Relaxed structures: Im-3m Nb(110) on C2/m Al2O3(100)

6 cells of Nb(110) on 3 of Al2O3(100), with [1-1-1] along [010]; the film is strained by +4.3% and +1.8% in the plane and −4.4% along its normal. The learned potential PET-MAD placed the film on the substrate, for up to three pairs of terminations. DFT then relaxed up to 6 Å on each side of the interface, with the rest of the substrate held and the rest of the film rigid, and the same atoms of each slab alone.

The interface (Al48Nb30O72), relaxed in r2SCAN+rVV10:
150
Lattice="2.9028 0 0 0 16.8291 0 0 0 46.08" pbc="T T F"
O 1.452 1.139 6.992
O 1.451 4.311 7.017
O 1.452 6.749 6.992
O 1.451 9.92 7.017
O 1.452 12.358 6.992
O 1.451 15.53 7.017
Al 0 5.534 7.25
Al 0 11.144 7.25
Al 0 16.753 7.25
Al 1.452 2.719 7.83
Al 1.452 8.329 7.83
Al 1.452 13.938 7.83
O 0.001 2.703 8.845
O 0.001 8.312 8.845
O 0.001 13.922 8.845
O 0.001 5.559 9.069
O 0.001 11.168 9.069
O 0.001 16.778 9.069
Al 1.452 5.522 10.036
Al 1.452 11.132 10.036
Al 1.452 16.742 10.036
Al 0.001 2.798 10.727
Al 0.001 8.408 10.727
Al 0.001 14.018 10.727
O 1.452 3.965 10.82
O 1.452 9.575 10.82
O 1.452 15.184 10.82
O 1.452 1.454 10.925
O 1.452 7.064 10.925
O 1.452 12.674 10.925
O 0 2.636 12.673
O 0 8.245 12.673
O 0 13.855 12.673
O 0 0.106 12.801
Al 1.451 1.284 12.843
O 0 5.715 12.801
Al 1.451 6.894 12.843
O 0 11.325 12.801
Al 1.451 12.503 12.843
Al 0 4.162 13.611
Al 0 9.772 13.611
Al 0 15.382 13.611
O 1.451 4.113 14.593
O 1.451 9.723 14.593
O 1.451 15.332 14.593
O 1.451 1.406 14.702
O 1.451 7.016 14.702
O 1.451 12.625 14.702
Al 0 1.357 15.684
Al 0 6.966 15.684
Al 0 12.576 15.684
Al 1.451 4.235 16.452
O 0 5.413 16.494
Al 1.451 9.845 16.452
O 0 11.023 16.494
Al 1.451 15.454 16.452
O 0 16.632 16.494
O 0 2.883 16.622
O 0 8.493 16.622
O 0 14.102 16.622
O 1.451 4.061 18.375
O 1.451 9.671 18.375
O 1.451 15.28 18.375
O 1.451 1.531 18.503
Al 0 2.709 18.545
O 1.451 7.141 18.503
Al 0 8.319 18.545
O 1.451 12.75 18.503
Al 0 13.928 18.545
Al 1.451 5.587 19.313
Al 1.451 11.197 19.313
Al 1.451 16.807 19.313
O 0 5.538 20.295
O 0 11.148 20.295
O 0 16.757 20.295
O 0 2.831 20.404
O 0 8.441 20.404
O 0 14.051 20.404
Al 1.451 2.782 21.385
Al 1.451 8.392 21.385
Al 1.451 14.001 21.385
Al 0 0.05 22.153
O 1.451 1.228 22.195
Al 0 5.66 22.153
O 1.451 6.838 22.195
Al 0 11.27 22.153
O 1.451 12.448 22.195
O 1.451 4.308 22.323
O 1.451 9.918 22.323
O 1.451 15.528 22.323
O 2.893 5.488 24.084
O 0.008 11.097 24.084
O 0.002 16.7 24.083
O 0 2.959 24.203
O 2.889 8.555 24.201
Al 1.443 9.735 24.243
O 0.015 14.168 24.191
Al 1.45 4.133 24.259
Al 1.462 15.345 24.252
Al 0.001 1.405 25.012
Al 2.861 7.008 25.028
Al 0.041 12.627 25.022
O 1.452 1.369 25.985
O 1.408 6.965 26.016
O 1.495 12.615 26.011
O 1.454 4.258 26.125
O 1.446 9.847 26.093
O 1.455 15.423 26.118
Al 0.002 4.229 27.119
Al 2.898 9.823 27.073
Al 0.004 15.41 27.11
O 2.852 0.137 27.935
Al 1.452 1.397 27.852
O 0.052 2.655 27.909
Al 1.371 7.057 27.884
O 2.819 8.268 27.888
O 0.081 11.365 27.915
Al 1.53 12.579 27.882
O 0.042 13.899 28.039
O 2.868 5.733 28.068
Nb 2.556 0.095 30.244
Nb 0.342 2.713 30.236
Nb 2.604 8.434 30.239
Nb 0.293 11.197 30.237
Nb 1.455 5.552 30.256
Nb 1.434 14.07 30.274
Nb 0.517 6.996 32.429
Nb 2.373 12.629 32.436
Nb 1.447 1.403 32.502
Nb 2.397 4.192 32.455
Nb 1.447 9.811 32.487
Nb 0.496 15.437 32.456
Nb 0.479 2.802 34.675
Nb 1.447 5.607 34.675
Nb 2.414 8.412 34.675
Nb 0.479 11.216 34.675
Nb 1.447 14.021 34.675
Nb 2.414 16.826 34.675
Nb 1.45 1.4 36.938
Nb 2.417 4.205 36.938
Nb 0.482 7.01 36.938
Nb 1.45 9.815 36.938
Nb 2.417 12.62 36.938
Nb 0.482 15.425 36.938
Nb 0.485 2.803 39.074
Nb 1.453 5.607 39.074
Nb 2.421 8.412 39.074
Nb 0.485 11.217 39.074
Nb 1.453 14.022 39.074
Nb 2.421 16.827 39.074

The strained slab of Im-3m Nb(110) alone (Nb30), relaxed in r2SCAN+rVV10:
30
Lattice="2.9028 0 0 0 16.8291 0 0 0 22.4" pbc="T T F"
Nb 0.484 2.792 6.803
Nb 1.452 5.597 6.803
Nb 2.42 8.402 6.803
Nb 0.484 11.207 6.803
Nb 1.452 14.012 6.803
Nb 2.42 16.816 6.803
Nb 1.449 1.39 8.939
Nb 2.416 4.194 8.939
Nb 0.481 6.999 8.939
Nb 1.449 9.804 8.939
Nb 2.416 12.609 8.939
Nb 0.481 15.414 8.939
Nb 0.479 2.791 11.198
Nb 1.447 5.596 11.198
Nb 2.414 8.401 11.198
Nb 0.479 11.206 11.198
Nb 1.447 14.01 11.198
Nb 2.414 16.815 11.198
Nb 1.45 1.389 13.461
Nb 2.417 4.194 13.461
Nb 0.482 6.999 13.461
Nb 1.45 9.804 13.461
Nb 2.417 12.609 13.461
Nb 0.482 15.414 13.461
Nb 0.485 2.792 15.597
Nb 1.453 5.596 15.597
Nb 2.421 8.401 15.597
Nb 0.485 11.206 15.597
Nb 1.453 14.011 15.597
Nb 2.421 16.816 15.597
